Relaxed crystal structures

Li2CeCl6 (P-31m), relaxed in r2SCAN+rVV10:
{"group": "P-31m", "cell": {"a": 6.512, "c": 5.855}, "sites": [["Li", "2c", "1/3", "2/3", 0], ["Ce", "1a", 0, 0, 0], ["Cl", "6k", 0.3402, 0, 0.2411]]}

Ba2MgCl6 (P21/c), relaxed in r2SCAN+rVV10:
{"group": "P2_1/n", "cell": {"a": 6.56, "b": 7.859, "c": 9.577, "beta": 92.05}, "sites": [["Ba", "4e", 0.5431, 0.8998, 0.2589], ["Mg", "2a", 0, 0, 0], ["Cl", "4e", 0.0869, 0.0206, 0.2515], ["Cl", "4e", 0.6821, 0.1632, 0.0426], ["Cl", "4e", 0.1619, 0.2876, 0.9529]]}

Ba2CaCl6 (P21/c), relaxed in r2SCAN+rVV10:
{"group": "P2_1/n", "cell": {"a": 6.59, "b": 8.227, "c": 9.689, "beta": 92.89}, "sites": [["Ba", "4e", 0.5467, 0.8922, 0.2611], ["Ca", "2a", 0, 0, 0], ["Cl", "4e", 0.1073, 0.0347, 0.267], ["Cl", "4e", 0.6589, 0.163, 0.0541], ["Cl", "4e", 0.1499, 0.2989, 0.9434]]}

Ra2MgCl6 (P21/c), relaxed in r2SCAN+rVV10:
{"group": "P2_1/n", "cell": {"a": 6.765, "b": 7.672, "c": 9.885, "beta": 91.22}, "sites": [["Ra", "4e", 0.5321, 0.9159, 0.2552], ["Mg", "2a", 0, 0, 0], ["Cl", "4e", 0.0659, 0.0088, 0.2467], ["Cl", "4e", 0.6968, 0.1776, 0.0349], ["Cl", "4e", 0.1814, 0.2837, 0.9644]]}
